Relaxed structures from a DFT study of an adlayer of atomic Co on Co(0001)

They can include metastable forms and reference structures, such as a clean host or a free molecule. Learned potentials proposed many of the starting structures, and made any amorphous part.

A slab (Co72, net moment 118.3 μB), relaxed in rev-vdW-DF2 with the first 32 atoms held:
72
Lattice="9.913 0 0 -4.9565 8.5849 0 0 0 22.5" pbc="T T F"
Co 0 1.431 6
Co 2.478 1.431 6
Co 4.957 1.431 6
Co 7.435 1.431 6
Co -1.239 3.577 6
Co 1.239 3.577 6
Co 3.717 3.577 6
Co 6.196 3.577 6
Co -2.478 5.723 6
Co 0 5.723 6
Co 2.478 5.723 6
Co 4.957 5.723 6
Co -3.717 7.87 6
Co -1.239 7.87 6
Co 1.239 7.87 6
Co 3.717 7.87 6
Co 1.239 0.715 8.001
Co 3.717 0.715 8.001
Co 6.196 0.715 8.001
Co 8.674 0.715 8.001
Co 0 2.862 8.001
Co 2.478 2.862 8.001
Co 4.957 2.862 8.001
Co 7.435 2.862 8.001
Co -1.239 5.008 8.001
Co 1.239 5.008 8.001
Co 3.717 5.008 8.001
Co 6.196 5.008 8.001
Co -2.478 7.154 8.001
Co 0 7.154 8.001
Co 2.478 7.154 8.001
Co 4.957 7.154 8.001
Co -0.006 1.425 10.04
Co 2.474 1.428 10.05
Co 4.955 1.427 10.029
Co 7.433 1.428 10.034
Co -1.244 3.572 10.02
Co 1.239 3.571 10.004
Co 3.715 3.571 10.024
Co 6.189 3.571 10.007
Co -2.483 5.736 9.992
Co 0.008 5.731 10.022
Co 2.479 5.726 10.014
Co 4.943 5.731 10.026
Co -3.721 7.872 10.027
Co -1.239 7.868 10.028
Co 1.232 7.871 10.028
Co 3.717 7.87 10.019
Co 1.235 0.718 12.01
Co 3.717 0.725 11.993
Co 6.193 0.726 11.998
Co 8.665 0.704 12.037
Co 0.023 2.848 12.026
Co 7.397 2.843 12.043
Co 2.48 2.856 11.992
Co 4.941 2.855 12.017
Co -1.247 5.026 11.987
Co 1.258 4.994 12.012
Co 3.693 4.994 12.03
Co 6.202 5.016 11.984
Co -2.477 7.188 12.037
Co 2.479 7.199 12.006
Co 4.951 7.196 12.044
Co 0.006 7.191 12.06
Co -1.242 2.281 13.895
Co -2.469 4.308 13.934
Co -0.034 4.336 13.911
Co 5.015 4.341 13.911
Co 1.256 6.337 13.891
Co -1.244 6.378 13.937
Co 3.729 6.354 13.889
Co 6.199 6.399 13.919

A slab (Co74, net moment 121.6 μB), relaxed in rev-vdW-DF2 with the first 32 atoms held:
74
Lattice="9.913 0 0 -4.9565 8.5849 0 0 0 22.5" pbc="T T F"
Co 0 1.431 6
Co 2.478 1.431 6
Co 4.957 1.431 6
Co 7.435 1.431 6
Co -1.239 3.577 6
Co 1.239 3.577 6
Co 3.717 3.577 6
Co 6.196 3.577 6
Co -2.478 5.723 6
Co 0 5.723 6
Co 2.478 5.723 6
Co 4.957 5.723 6
Co -3.717 7.87 6
Co -1.239 7.87 6
Co 1.239 7.87 6
Co 3.717 7.87 6
Co 1.239 0.715 8.001
Co 3.717 0.715 8.001
Co 6.196 0.715 8.001
Co 8.674 0.715 8.001
Co 0 2.862 8.001
Co 2.478 2.862 8.001
Co 4.957 2.862 8.001
Co 7.435 2.862 8.001
Co -1.239 5.008 8.001
Co 1.239 5.008 8.001
Co 3.717 5.008 8.001
Co 6.196 5.008 8.001
Co -2.478 7.154 8.001
Co 0 7.154 8.001
Co 2.478 7.154 8.001
Co 4.957 7.154 8.001
Co -0.003 1.435 10.023
Co 2.473 1.435 10.023
Co 4.943 1.438 10.007
Co 7.439 1.438 10.007
Co -1.242 3.578 10.02
Co 3.71 3.58 10.023
Co 6.189 3.567 10.03
Co -2.475 5.721 10
Co -0.002 5.723 10.02
Co 2.473 5.725 10.024
Co 4.943 5.722 10.001
Co -3.723 7.882 10.001
Co -1.233 7.878 10.03
Co 1.236 7.863 10.007
Co 3.701 7.88 10.031
Co 1.235 3.579 10.054
Co 6.192 0.718 11.944
Co 1.236 0.743 12.042
Co 8.673 0.745 12.049
Co 0 2.867 12.001
Co 2.47 2.865 12.003
Co 4.93 2.851 12.048
Co 7.453 2.853 12.046
Co -1.222 4.998 12.035
Co 1.236 5.005 12.001
Co 3.693 4.996 12.042
Co 6.193 5.012 11.997
Co 0.018 7.141 12.043
Co -2.484 7.155 11.997
Co 4.954 7.155 11.997
Co 3.715 0.742 12.051
Co 2.453 7.142 12.051
Co 7.437 0.003 13.918
Co 6.191 2.152 13.917
Co 5.008 4.321 13.943
Co 7.372 4.324 13.938
Co -1.299 6.476 13.937
Co 3.767 6.474 13.943
Co -2.477 8.527 13.943
Co 4.951 8.524 13.942
Co -0.003 8.578 13.917
Co 6.19 6.442 13.957

A slab (Co74, net moment 120.9 μB), relaxed in rev-vdW-DF2 with the first 32 atoms held:
74
Lattice="9.913 0 0 -4.9565 8.5849 0 0 0 22.5" pbc="T T F"
Co 0 1.431 6
Co 2.478 1.431 6
Co 4.957 1.431 6
Co 7.435 1.431 6
Co -1.239 3.577 6
Co 1.239 3.577 6
Co 3.717 3.577 6
Co 6.196 3.577 6
Co -2.478 5.723 6
Co 0 5.723 6
Co 2.478 5.723 6
Co 4.957 5.723 6
Co -3.717 7.87 6
Co -1.239 7.87 6
Co 1.239 7.87 6
Co 3.717 7.87 6
Co 1.239 0.715 8.001
Co 3.717 0.715 8.001
Co 6.196 0.715 8.001
Co 8.674 0.715 8.001
Co 0 2.862 8.001
Co 2.478 2.862 8.001
Co 4.957 2.862 8.001
Co 7.435 2.862 8.001
Co -1.239 5.008 8.001
Co 1.239 5.008 8.001
Co 3.717 5.008 8.001
Co 6.196 5.008 8.001
Co -2.478 7.154 8.001
Co 0 7.154 8.001
Co 2.478 7.154 8.001
Co 4.957 7.154 8.001
Co -0.004 1.429 10.021
Co 2.473 1.428 10.021
Co 4.95 1.429 10.015
Co 7.432 1.43 10.015
Co -1.242 3.59 10.005
Co 1.234 3.581 9.985
Co 3.71 3.59 10.005
Co 6.191 3.592 10.018
Co -2.49 5.726 10.032
Co -0.012 5.732 10.035
Co 2.479 5.732 10.035
Co 4.956 5.726 10.032
Co -3.722 7.866 10.043
Co -1.248 7.859 10.033
Co 1.234 7.857 10.024
Co 3.716 7.859 10.032
Co 1.235 0.684 12.042
Co 3.712 0.679 12.025
Co 6.191 0.679 12.01
Co 8.671 0.678 12.024
Co -0.001 2.86 11.988
Co 2.472 2.86 11.988
Co 4.947 2.864 11.986
Co 7.437 2.864 11.986
Co -1.273 5.027 12.033
Co 1.235 5.001 11.989
Co 3.744 5.026 12.035
Co -2.482 7.153 12.008
Co 2.475 7.187 12.05
Co 4.951 7.154 12.008
Co 6.192 5.029 12.051
Co -0.004 7.186 12.05
Co -0.015 1.497 13.909
Co 2.48 1.496 13.91
Co 4.953 1.465 13.886
Co 7.427 1.466 13.885
Co 6.192 3.529 13.912
Co -1.228 3.591 13.921
Co 1.236 3.575 13.935
Co 3.698 3.589 13.922
Co 0.028 5.669 13.899
Co 2.446 5.668 13.899

A slab (Co74, net moment 121.5 μB), relaxed in rev-vdW-DF2 with the first 32 atoms held:
74
Lattice="9.913 0 0 -4.9565 8.5849 0 0 0 22.5" pbc="T T F"
Co 0 1.431 6
Co 2.478 1.431 6
Co 4.957 1.431 6
Co 7.435 1.431 6
Co -1.239 3.577 6
Co 1.239 3.577 6
Co 3.717 3.577 6
Co 6.196 3.577 6
Co -2.478 5.723 6
Co 0 5.723 6
Co 2.478 5.723 6
Co 4.957 5.723 6
Co -3.717 7.87 6
Co -1.239 7.87 6
Co 1.239 7.87 6
Co 3.717 7.87 6
Co 1.239 0.715 8.001
Co 3.717 0.715 8.001
Co 6.196 0.715 8.001
Co 8.674 0.715 8.001
Co 0 2.862 8.001
Co 2.478 2.862 8.001
Co 4.957 2.862 8.001
Co 7.435 2.862 8.001
Co -1.239 5.008 8.001
Co 1.239 5.008 8.001
Co 3.717 5.008 8.001
Co 6.196 5.008 8.001
Co -2.478 7.154 8.001
Co 0 7.154 8.001
Co 2.478 7.154 8.001
Co 4.957 7.154 8.001
Co 0.005 1.442 10.04
Co 2.481 1.434 10.021
Co 4.939 1.438 10.024
Co 7.433 1.433 9.991
Co -1.235 3.58 10.021
Co 1.231 3.575 10.04
Co 3.712 3.586 10.022
Co 6.183 3.575 10.005
Co -2.472 5.732 10.022
Co 0 5.721 10.011
Co 2.476 5.72 10.021
Co 4.946 5.722 10.012
Co -3.718 7.883 9.999
Co -1.238 7.883 10.039
Co 1.235 7.865 10.004
Co 3.703 7.867 10.009
Co 1.252 0.733 12.031
Co 6.198 0.721 11.967
Co 8.661 0.709 12.003
Co 2.467 2.858 11.985
Co 4.925 2.866 12.046
Co 7.423 2.859 11.997
Co -1.205 5.007 12.044
Co 1.24 4.995 11.988
Co 6.2 5.007 12.002
Co 0.018 7.131 12.021
Co 2.449 7.134 12.033
Co -2.486 7.196 12.029
Co 4.956 7.158 11.99
Co 3.709 0.73 12.082
Co -0.002 2.858 12.08
Co 3.695 5.001 12.063
Co 9.905 0 13.924
Co 6.156 2.157 13.933
Co -2.465 4.288 13.95
Co 5.044 4.355 13.95
Co -3.717 6.45 13.948
Co -1.352 6.473 13.909
Co 3.771 6.509 13.935
Co 0.079 8.526 13.901
Co 2.467 8.582 13.935
Co 8.569 2.108 13.955

A slab (Co74, net moment 121.1 μB), relaxed in rev-vdW-DF2 with the first 32 atoms held:
74
Lattice="9.913 0 0 -4.9565 8.5849 0 0 0 22.5" pbc="T T F"
Co 0 1.431 6
Co 2.478 1.431 6
Co 4.957 1.431 6
Co 7.435 1.431 6
Co -1.239 3.577 6
Co 1.239 3.577 6
Co 3.717 3.577 6
Co 6.196 3.577 6
Co -2.478 5.723 6
Co 0 5.723 6
Co 2.478 5.723 6
Co 4.957 5.723 6
Co -3.717 7.87 6
Co -1.239 7.87 6
Co 1.239 7.87 6
Co 3.717 7.87 6
Co 1.239 0.715 8.001
Co 3.717 0.715 8.001
Co 6.196 0.715 8.001
Co 8.674 0.715 8.001
Co 0 2.862 8.001
Co 2.478 2.862 8.001
Co 4.957 2.862 8.001
Co 7.435 2.862 8.001
Co -1.239 5.008 8.001
Co 1.239 5.008 8.001
Co 3.717 5.008 8.001
Co 6.196 5.008 8.001
Co -2.478 7.154 8.001
Co 0 7.154 8.001
Co 2.478 7.154 8.001
Co 4.957 7.154 8.001
Co -0.013 1.429 10.002
Co 2.486 1.429 10.016
Co 4.947 1.433 10.038
Co 7.42 1.434 10.017
Co -1.26 3.591 10.029
Co 1.236 3.593 10.009
Co 3.727 3.59 10.025
Co 6.189 3.573 10.027
Co -2.48 5.726 10.028
Co -0.008 5.727 10.027
Co 2.474 5.73 10.017
Co 4.944 5.72 10.008
Co -3.713 7.861 10.003
Co -1.242 7.877 10.026
Co 1.239 7.877 10.046
Co 3.709 7.873 10.029
Co 1.234 0.708 11.973
Co 6.187 0.716 11.999
Co 8.642 0.729 12.019
Co 7.426 2.825 12.043
Co -0.009 2.861 11.964
Co 2.479 2.871 11.973
Co 1.238 5.044 12.021
Co 3.672 5.036 12.044
Co 6.187 5.005 11.999
Co 4.962 7.149 11.991
Co -2.442 7.165 12.038
Co 0.001 7.162 11.983
Co 2.461 7.153 12.035
Co 3.722 0.702 12.057
Co 4.949 2.825 12.052
Co -1.205 5.027 12.066
Co -0.018 1.433 13.893
Co 2.399 1.478 13.899
Co -1.264 3.557 13.912
Co 1.226 3.57 13.875
Co 3.723 3.612 13.912
Co 6.194 3.617 13.929
Co -2.546 5.692 13.927
Co 4.949 5.722 13.93
Co -3.691 7.873 13.912
Co 3.817 7.871 13.905

A slab (Co76, net moment 123.7 μB), relaxed in rev-vdW-DF2 with the first 32 atoms held:
76
Lattice="9.913 0 0 -4.9565 8.5849 0 0 0 22.5" pbc="T T F"
Co 0 1.431 6
Co 2.478 1.431 6
Co 4.957 1.431 6
Co 7.435 1.431 6
Co -1.239 3.577 6
Co 1.239 3.577 6
Co 3.717 3.577 6
Co 6.196 3.577 6
Co -2.478 5.723 6
Co 0 5.723 6
Co 2.478 5.723 6
Co 4.957 5.723 6
Co -3.717 7.87 6
Co -1.239 7.87 6
Co 1.239 7.87 6
Co 3.717 7.87 6
Co 1.239 0.715 8.001
Co 3.717 0.715 8.001
Co 6.196 0.715 8.001
Co 8.674 0.715 8.001
Co 0 2.862 8.001
Co 2.478 2.862 8.001
Co 4.957 2.862 8.001
Co 7.435 2.862 8.001
Co -1.239 5.008 8.001
Co 1.239 5.008 8.001
Co 3.717 5.008 8.001
Co 6.196 5.008 8.001
Co -2.478 7.154 8.001
Co 0 7.154 8.001
Co 2.478 7.154 8.001
Co 4.957 7.154 8.001
Co -0.015 1.426 10.024
Co 2.48 1.424 10.011
Co 4.958 1.43 10.012
Co 7.433 1.434 10.034
Co -1.256 3.579 10.017
Co 1.229 3.583 9.992
Co 3.724 3.579 10.011
Co 6.19 3.578 10.032
Co -2.484 5.726 9.995
Co -0.011 5.737 10.017
Co 2.475 5.739 10.024
Co 4.953 5.737 10.012
Co -3.731 7.866 10.012
Co -1.243 7.874 10.032
Co 1.235 7.87 10.034
Co 3.707 7.875 10.025
Co 1.242 0.711 11.999
Co 3.747 0.734 12.043
Co 6.198 0.714 11.985
Co 4.955 2.827 12.043
Co -0.004 2.866 11.992
Co 2.477 2.862 11.973
Co -1.244 5.01 12.011
Co 1.234 5.009 11.992
Co 3.723 5.008 11.999
Co 6.195 5.017 12.006
Co -2.486 7.15 12.006
Co 4.918 7.176 12.04
Co 8.656 0.707 12.055
Co 7.429 2.832 12.062
Co 0.023 7.174 12.062
Co 2.477 7.174 12.055
Co 2.487 1.448 13.923
Co 0.057 1.46 13.922
Co -1.249 3.592 13.941
Co 1.229 3.583 13.92
Co 3.706 3.561 13.923
Co 6.172 3.661 13.932
Co -0.018 5.724 13.941
Co 2.482 5.66 13.922
Co 4.96 5.748 13.941
Co -1.323 7.848 13.932
Co -3.737 7.854 13.941
Co -2.478 5.723 13.964

A slab (Co76, net moment 124.4 μB), relaxed in rev-vdW-DF2 with the first 32 atoms held:
76
Lattice="9.913 0 0 -4.9565 8.5849 0 0 0 22.5" pbc="T T F"
Co 0 1.431 6
Co 2.478 1.431 6
Co 4.957 1.431 6
Co 7.435 1.431 6
Co -1.239 3.577 6
Co 1.239 3.577 6
Co 3.717 3.577 6
Co 6.196 3.577 6
Co -2.478 5.723 6
Co 0 5.723 6
Co 2.478 5.723 6
Co 4.957 5.723 6
Co -3.717 7.87 6
Co -1.239 7.87 6
Co 1.239 7.87 6
Co 3.717 7.87 6
Co 1.239 0.715 8.001
Co 3.717 0.715 8.001
Co 6.196 0.715 8.001
Co 8.674 0.715 8.001
Co 0 2.862 8.001
Co 2.478 2.862 8.001
Co 4.957 2.862 8.001
Co 7.435 2.862 8.001
Co -1.239 5.008 8.001
Co 1.239 5.008 8.001
Co 3.717 5.008 8.001
Co 6.196 5.008 8.001
Co -2.478 7.154 8.001
Co 0 7.154 8.001
Co 2.478 7.154 8.001
Co 4.957 7.154 8.001
Co -0.006 1.442 10.014
Co 2.475 1.445 10.014
Co 4.952 1.432 9.999
Co 7.429 1.434 9.997
Co -1.236 3.585 10.028
Co 1.23 3.58 10.021
Co 3.704 3.585 10.005
Co 6.192 3.58 9.999
Co -2.475 5.722 10.017
Co -0.008 5.728 10.025
Co 2.471 5.729 10.021
Co 4.942 5.719 10.015
Co -3.713 7.867 10
Co -1.236 7.867 10.017
Co 1.233 7.863 10.028
Co 3.704 7.869 10.014
Co 1.239 0.713 12.004
Co 3.712 0.718 12.009
Co 6.193 0.719 12.005
Co 8.662 0.722 12.013
Co 4.951 2.865 11.985
Co 7.43 2.862 12.005
Co 1.224 5.017 11.981
Co 6.191 5.011 12.009
Co -2.455 7.141 12.039
Co 4.958 7.156 12.004
Co 0.009 2.885 12.07
Co 2.47 2.891 12.056
Co -1.234 5.016 12.062
Co 3.688 5 12.057
Co -0.004 7.145 12.062
Co 2.462 7.135 12.07
Co 7.449 0.007 13.966
Co 9.902 0.007 13.974
Co 4.942 0.077 13.954
Co 1.262 2.051 13.963
Co 6.198 2.145 13.952
Co 8.675 2.131 13.966
Co 3.723 2.166 13.954
Co 4.943 4.278 13.954
Co 7.361 4.266 13.954
Co -3.704 6.463 13.959
Co 3.812 6.467 13.964
Co -2.493 8.561 13.959

A slab (Co76, net moment 124.5 μB), relaxed in rev-vdW-DF2 with the first 32 atoms held:
76
Lattice="9.913 0 0 -4.9565 8.5849 0 0 0 22.5" pbc="T T F"
Co 0 1.431 6
Co 2.478 1.431 6
Co 4.957 1.431 6
Co 7.435 1.431 6
Co -1.239 3.577 6
Co 1.239 3.577 6
Co 3.717 3.577 6
Co 6.196 3.577 6
Co -2.478 5.723 6
Co 0 5.723 6
Co 2.478 5.723 6
Co 4.957 5.723 6
Co -3.717 7.87 6
Co -1.239 7.87 6
Co 1.239 7.87 6
Co 3.717 7.87 6
Co 1.239 0.715 8.001
Co 3.717 0.715 8.001
Co 6.196 0.715 8.001
Co 8.674 0.715 8.001
Co 0 2.862 8.001
Co 2.478 2.862 8.001
Co 4.957 2.862 8.001
Co 7.435 2.862 8.001
Co -1.239 5.008 8.001
Co 1.239 5.008 8.001
Co 3.717 5.008 8.001
Co 6.196 5.008 8.001
Co -2.478 7.154 8.001
Co 0 7.154 8.001
Co 2.478 7.154 8.001
Co 4.957 7.154 8.001
Co -0.009 1.441 10.017
Co 2.476 1.444 10.022
Co 4.944 1.437 10.005
Co 7.429 1.434 9.998
Co -1.241 3.581 10.009
Co 1.236 3.578 10.046
Co 3.708 3.581 10.011
Co 6.184 3.576 10.011
Co -2.474 5.722 10.006
Co -0.001 5.727 10.017
Co 2.473 5.723 10.026
Co 4.946 5.719 10.014
Co -3.724 7.873 9.987
Co -1.234 7.882 10.037
Co 1.233 7.865 10.013
Co 3.704 7.867 10.009
Co 1.244 0.715 12.003
Co 6.193 0.716 11.982
Co 8.661 0.71 12.01
Co 4.93 2.858 12.031
Co 7.429 2.858 12.004
Co -1.218 5.005 12.039
Co 1.238 5.006 12.003
Co 6.201 5.01 12.012
Co 2.459 7.138 12.047
Co -2.484 7.158 12.005
Co 4.952 7.154 12.003
Co 3.721 0.754 12.063
Co -0.012 2.884 12.061
Co 2.473 2.879 12.059
Co 3.692 4.989 12.052
Co 0.019 7.138 12.062
Co 4.934 0.003 13.948
Co 1.165 2.053 13.95
Co 6.164 2.144 13.939
Co 5.037 4.314 13.947
Co 3.771 6.471 13.949
Co 8.638 2.12 13.963
Co -2.463 4.289 13.96
Co -3.721 6.452 13.97
Co -1.315 6.46 13.95
Co -2.478 8.578 13.96
Co 2.474 8.581 13.956
Co 4.946 8.568 13.967

A slab (Co78, net moment 127.3 μB), relaxed in rev-vdW-DF2 with the first 32 atoms held:
78
Lattice="9.913 0 0 -4.9565 8.5849 0 0 0 22.5" pbc="T T F"
Co 0 1.431 6
Co 2.478 1.431 6
Co 4.957 1.431 6
Co 7.435 1.431 6
Co -1.239 3.577 6
Co 1.239 3.577 6
Co 3.717 3.577 6
Co 6.196 3.577 6
Co -2.478 5.723 6
Co 0 5.723 6
Co 2.478 5.723 6
Co 4.957 5.723 6
Co -3.717 7.87 6
Co -1.239 7.87 6
Co 1.239 7.87 6
Co 3.717 7.87 6
Co 1.239 0.715 8.001
Co 3.717 0.715 8.001
Co 6.196 0.715 8.001
Co 8.674 0.715 8.001
Co 0 2.862 8.001
Co 2.478 2.862 8.001
Co 4.957 2.862 8.001
Co 7.435 2.862 8.001
Co -1.239 5.008 8.001
Co 1.239 5.008 8.001
Co 3.717 5.008 8.001
Co 6.196 5.008 8.001
Co -2.478 7.154 8.001
Co 0 7.154 8.001
Co 2.478 7.154 8.001
Co 4.957 7.154 8.001
Co -0.003 1.436 9.996
Co 2.483 1.43 10.016
Co 4.952 1.43 10.008
Co 7.423 1.43 10.017
Co -1.246 3.58 10.003
Co 1.234 3.592 10.016
Co 3.711 3.58 10.005
Co 6.189 3.578 9.999
Co -2.484 5.726 10.004
Co -0.003 5.735 10.025
Co 2.469 5.731 10.008
Co 4.949 5.727 9.998
Co -3.724 7.872 10.002
Co -1.236 7.872 10.026
Co 1.231 7.873 10.007
Co 3.704 7.87 10.017
Co 1.241 0.714 12.02
Co 6.18 0.698 12.045
Co 8.685 0.722 12.02
Co -0.002 2.865 12.019
Co 2.476 2.861 12.026
Co 4.952 2.86 12.012
Co 7.427 2.864 12.021
Co -1.237 5.007 12.019
Co 3.712 5.009 12.013
Co 6.189 5.006 12.011
Co 4.954 7.149 12.023
Co -2.481 7.16 12.019
Co 2.452 7.151 12.046
Co 3.741 0.706 12.066
Co 1.242 5.031 12.062
Co 0.007 7.158 12.067
Co 0.011 0.002 13.985
Co 2.469 0.024 13.979
Co 7.498 0.042 13.959
Co 1.219 2.142 13.99
Co 6.184 2.147 13.969
Co -1.237 2.163 13.983
Co 3.699 2.157 13.978
Co 0.012 4.285 13.979
Co 2.477 4.284 13.98
Co 4.963 4.302 13.975
Co 7.417 4.282 13.977
Co -1.312 6.406 13.964
Co 3.706 6.437 13.97
Co 6.172 6.437 13.979

A slab (Co78, net moment 127.4 μB), relaxed in rev-vdW-DF2 with the first 32 atoms held:
78
Lattice="9.913 0 0 -4.9565 8.5849 0 0 0 22.5" pbc="T T F"
Co 0 1.431 6
Co 2.478 1.431 6
Co 4.957 1.431 6
Co 7.435 1.431 6
Co -1.239 3.577 6
Co 1.239 3.577 6
Co 3.717 3.577 6
Co 6.196 3.577 6
Co -2.478 5.723 6
Co 0 5.723 6
Co 2.478 5.723 6
Co 4.957 5.723 6
Co -3.717 7.87 6
Co -1.239 7.87 6
Co 1.239 7.87 6
Co 3.717 7.87 6
Co 1.239 0.715 8.001
Co 3.717 0.715 8.001
Co 6.196 0.715 8.001
Co 8.674 0.715 8.001
Co 0 2.862 8.001
Co 2.478 2.862 8.001
Co 4.957 2.862 8.001
Co 7.435 2.862 8.001
Co -1.239 5.008 8.001
Co 1.239 5.008 8.001
Co 3.717 5.008 8.001
Co 6.196 5.008 8.001
Co -2.478 7.154 8.001
Co 0 7.154 8.001
Co 2.478 7.154 8.001
Co 4.957 7.154 8.001
Co -0.008 1.431 10.005
Co 2.465 1.43 10.016
Co 4.95 1.433 10.003
Co 7.437 1.43 10.021
Co -1.245 3.58 10.007
Co 1.233 3.588 10.021
Co 3.71 3.581 10.004
Co 6.19 3.58 9.998
Co -2.485 5.727 10.006
Co -0.002 5.729 10.001
Co 2.47 5.73 10.007
Co 4.95 5.735 10.021
Co -3.728 7.874 10.003
Co -1.238 7.868 10.021
Co 1.235 7.87 10.007
Co 3.708 7.872 10.024
Co 1.226 0.709 12.039
Co 3.716 0.717 12.028
Co 6.188 0.708 12.015
Co -0.006 2.854 12.018
Co 2.478 2.861 12.028
Co 4.955 2.863 12.02
Co 7.427 2.866 12.024
Co -1.234 5.013 12.013
Co 1.234 5.027 12.043
Co 3.705 5.008 12.016
Co 6.194 5.001 12.024
Co 0.017 7.142 12.05
Co -2.488 7.156 12.018
Co 2.472 7.152 12.042
Co 8.689 0.708 12.06
Co 4.959 7.17 12.053
Co 2.452 0.01 13.978
Co 4.935 0.004 13.973
Co 7.415 0.022 13.965
Co 1.229 2.127 13.977
Co 3.715 2.153 13.989
Co 6.178 2.164 13.986
Co 8.658 2.156 13.973
Co 0.004 4.308 13.97
Co 2.463 4.289 13.97
Co 4.958 4.28 13.987
Co 7.42 4.292 13.984
Co -1.232 6.446 13.97
Co 3.732 6.429 13.965
Co 6.191 6.434 13.975

A slab (Co78, net moment 126.5 μB), relaxed in rev-vdW-DF2 with the first 32 atoms held:
78
Lattice="9.913 0 0 -4.9565 8.5849 0 0 0 22.5" pbc="T T F"
Co 0 1.431 6
Co 2.478 1.431 6
Co 4.957 1.431 6
Co 7.435 1.431 6
Co -1.239 3.577 6
Co 1.239 3.577 6
Co 3.717 3.577 6
Co 6.196 3.577 6
Co -2.478 5.723 6
Co 0 5.723 6
Co 2.478 5.723 6
Co 4.957 5.723 6
Co -3.717 7.87 6
Co -1.239 7.87 6
Co 1.239 7.87 6
Co 3.717 7.87 6
Co 1.239 0.715 8.001
Co 3.717 0.715 8.001
Co 6.196 0.715 8.001
Co 8.674 0.715 8.001
Co 0 2.862 8.001
Co 2.478 2.862 8.001
Co 4.957 2.862 8.001
Co 7.435 2.862 8.001
Co -1.239 5.008 8.001
Co 1.239 5.008 8.001
Co 3.717 5.008 8.001
Co 6.196 5.008 8.001
Co -2.478 7.154 8.001
Co 0 7.154 8.001
Co 2.478 7.154 8.001
Co 4.957 7.154 8.001
Co -0.004 1.436 9.999
Co 2.47 1.437 10.002
Co 4.95 1.437 10.002
Co 7.425 1.436 9.999
Co -1.246 3.59 10.033
Co 1.235 3.589 10.018
Co 3.71 3.579 10
Co 6.185 3.588 10.017
Co -2.482 5.721 10.014
Co -0.013 5.721 10.015
Co 2.466 5.719 10.019
Co 4.954 5.72 10.019
Co -3.717 7.87 10.013
Co -1.246 7.872 10.028
Co 1.225 7.87 10.013
Co 3.711 7.87 9.995
Co 1.237 0.713 12.011
Co 3.715 0.728 12.012
Co 6.192 0.713 12.01
Co 8.671 0.712 11.995
Co 0.004 2.858 12.009
Co 2.476 2.863 12.015
Co 4.954 2.865 12.015
Co 7.426 2.859 12.01
Co 3.715 5.001 12.018
Co -2.479 7.125 12.04
Co -0.005 7.126 12.039
Co 2.475 7.152 12.001
Co 4.955 7.152 12.002
Co -1.243 5.03 12.055
Co 1.207 5.026 12.052
Co 6.221 5.026 12.052
Co 0.001 1.415 13.95
Co 7.429 1.415 13.949
Co -1.24 3.512 13.932
Co 2.484 5.718 13.946
Co 4.949 5.72 13.95
Co -3.721 7.864 13.943
Co -1.241 7.938 13.93
Co 1.239 7.864 13.942
Co 3.714 7.882 13.943
Co 2.468 1.442 13.963
Co 4.962 1.443 13.962
Co 1.254 3.584 13.952
Co 3.716 3.561 13.972
Co 6.179 3.585 13.955

A slab (Co78, net moment 126.6 μB), relaxed in rev-vdW-DF2 with the first 32 atoms held:
78
Lattice="9.913 0 0 -4.9565 8.5849 0 0 0 22.5" pbc="T T F"
Co 0 1.431 6
Co 2.478 1.431 6
Co 4.957 1.431 6
Co 7.435 1.431 6
Co -1.239 3.577 6
Co 1.239 3.577 6
Co 3.717 3.577 6
Co 6.196 3.577 6
Co -2.478 5.723 6
Co 0 5.723 6
Co 2.478 5.723 6
Co 4.957 5.723 6
Co -3.717 7.87 6
Co -1.239 7.87 6
Co 1.239 7.87 6
Co 3.717 7.87 6
Co 1.239 0.715 8.001
Co 3.717 0.715 8.001
Co 6.196 0.715 8.001
Co 8.674 0.715 8.001
Co 0 2.862 8.001
Co 2.478 2.862 8.001
Co 4.957 2.862 8.001
Co 7.435 2.862 8.001
Co -1.239 5.008 8.001
Co 1.239 5.008 8.001
Co 3.717 5.008 8.001
Co 6.196 5.008 8.001
Co -2.478 7.154 8.001
Co 0 7.154 8.001
Co 2.478 7.154 8.001
Co 4.957 7.154 8.001
Co -0.012 1.433 10.015
Co 2.476 1.433 10.014
Co 4.945 1.434 10.015
Co 7.433 1.434 10.014
Co -1.246 3.584 9.999
Co 1.231 3.583 10.008
Co 3.71 3.583 9.999
Co 6.188 3.583 10.008
Co -2.486 5.732 10.02
Co -0.007 5.733 10.02
Co 2.47 5.732 10.02
Co 4.949 5.733 10.02
Co -3.725 7.861 10.036
Co -1.247 7.871 10.004
Co 1.232 7.861 10.036
Co 3.709 7.871 10.004
Co 1.238 0.713 11.994
Co 3.715 0.695 12.031
Co 6.194 0.714 11.994
Co 8.672 0.694 12.031
Co -0.004 2.863 12.013
Co 2.479 2.864 12.011
Co 4.952 2.863 12.013
Co 7.436 2.864 12.012
Co -1.241 5.009 12.011
Co 1.236 5.01 12.021
Co 3.715 5.009 12.01
Co 6.193 5.01 12.021
Co -2.451 7.171 12.049
Co -0.031 7.171 12.049
Co 2.505 7.17 12.048
Co 4.926 7.171 12.048
Co -0.009 1.431 13.938
Co 2.489 1.434 13.936
Co 4.946 1.43 13.938
Co 7.445 1.433 13.936
Co -3.718 7.846 13.929
Co 1.242 7.848 13.929
Co -1.24 3.568 13.963
Co 1.238 3.576 13.956
Co 3.717 3.568 13.963
Co 6.195 3.576 13.956
Co -2.473 5.714 13.956
Co -0.01 5.715 13.954
Co 2.484 5.715 13.955
Co 4.946 5.715 13.953
